Relaxed structures from a DFT study of N on O's site next to Ta on Sn's site in SnO2 (P42/mnm)

They can include metastable forms, forms that only their symmetry keeps from distorting, and reference structures, such as a clean host or a free molecule. Many lattices were held, and may come from another functional. Learned potentials proposed many of the starting structures, and made any amorphous part.

A supercell with the defect (1 N, 79 O, 39 Sn and 1 Ta atoms), relaxed in r2SCAN:
120
Lattice="9.5191 -4.7596 -6.4013 -4.7596 -9.5191 6.4013 -9.5191 4.7596 -6.4013" pbc="T T T"
O 0.909 -0.907 -11.278
O 1.446 -3.292 -9.613
O -1.447 -1.455 -9.611
O -3.304 1.454 -9.599
O -3.835 -5.689 -7.995
O -0.927 -3.833 -8.004
O 3.832 -3.835 -8.009
Sn -2.379 -2.376 -8.002
Sn 2.376 -2.374 -8.01
O -3.833 -0.923 -8.002
O 0.92 -0.917 -8.023
O -5.683 0.925 -8.003
O -3.342 -8.061 -6.391
O -1.459 -6.217 -6.404
O 3.305 -6.216 -6.404
Sn -4.762 -4.756 -6.4
Sn 0 -4.758 -6.404
Sn 4.756 -4.757 -6.404
O -3.303 -3.306 -6.403
O 1.457 -3.307 -6.412
O 6.196 -3.291 -6.398
O -6.216 -1.455 -6.4
O -1.453 -1.455 -6.403
Sn -4.762 0.003 -6.4
Sn 0.002 -0.001 -6.406
O -8.027 1.405 -6.386
O -3.299 1.451 -6.394
O -5.679 -8.599 -4.833
O -0.935 -8.596 -4.81
O 3.839 -8.594 -4.799
Sn -7.13 -7.148 -4.799
Sn -2.38 -7.131 -4.8
Sn 2.381 -7.14 -4.802
Sn 7.132 -7.138 -4.8
O -3.836 -5.683 -4.801
O 0.917 -5.693 -4.808
O 5.685 -5.683 -4.802
O -5.681 -3.83 -4.798
O -0.926 -3.835 -4.803
O 3.835 -3.843 -4.806
Sn -7.14 -2.381 -4.799
Sn -2.382 -2.38 -4.803
Sn 2.388 -2.387 -4.809
O -8.603 -0.935 -4.793
O -3.834 -0.929 -4.802
O 0.936 -0.934 -4.822
O -5.674 0.917 -4.789
Sn -7.128 2.37 -4.809
O -1.467 -10.964 -3.212
Sn -4.776 -9.502 -3.22
Sn -0.004 -9.513 -3.205
Sn 4.762 -9.522 -3.198
O -3.304 -8.068 -3.21
O 1.453 -8.061 -3.202
O 6.217 -8.065 -3.198
O -6.211 -6.216 -3.196
O -1.457 -6.21 -3.2
O 3.305 -6.215 -3.202
Sn -9.517 -4.767 -3.202
Sn -4.761 -4.759 -3.198
Sn 0.005 -4.758 -3.204
Sn 4.757 -4.757 -3.201
O -8.066 -3.307 -3.198
O -3.301 -3.308 -3.198
O 1.473 -3.33 -3.219
O -10.976 -1.453 -3.2
O -6.212 -1.459 -3.198
O -1.469 -1.444 -3.2
Sn -9.522 0.004 -3.203
Sn -4.753 -0.007 -3.198
Sn 0.033 -0.032 -3.193
O -3.297 1.45 -3.19
Sn 2.366 -11.884 -1.59
O 0.916 -10.437 -1.606
O -5.686 -8.592 -1.601
O -0.927 -8.593 -1.601
O 3.837 -8.592 -1.602
Sn -7.14 -7.14 -1.596
Sn -2.38 -7.139 -1.601
Sn 2.38 -7.138 -1.601
O -8.585 -5.681 -1.6
O -3.832 -5.684 -1.599
O 0.918 -5.692 -1.603
O -10.456 -3.849 -1.595
O -5.683 -3.835 -1.596
O -0.911 -3.822 -1.596
Sn -11.896 -2.382 -1.601
Sn -7.142 -2.381 -1.6
Sn -2.376 -2.383 -1.6
Sn 2.379 -2.378 -1.603
O -8.597 -0.924 -1.604
O -3.827 -0.925 -1.593
N 0.925 -0.923 -1.527
Ta 0.05 -0.049 -0.091
O -1.452 -10.976 -0.01
O 3.292 -10.954 0.004
Sn 0.001 -9.519 0.002
O -3.306 -8.061 -0.001
O 1.455 -8.063 0
O -10.923 -6.252 0.016
O -6.209 -6.221 0.007
O -1.455 -6.211 -0.001
Sn -9.51 -4.77 0.003
Sn -4.759 -4.761 0.002
Sn 0.008 -4.764 0.001
O -8.065 -3.306 0
O -3.299 -3.303 -0.001
O -1.455 -1.419 0.01
O 0.934 -10.441 1.598
O -5.671 -8.607 1.619
O -0.928 -8.595 1.601
Sn -7.129 -7.15 1.61
Sn -2.379 -7.137 1.599
O -8.579 -5.68 1.611
O -3.83 -5.679 1.601
O -0.923 -3.824 1.593
O -1.428 -10.993 3.183
O -3.317 -8.047 3.201
O -6.208 -6.221 3.211
O -5.698 -8.58 4.87
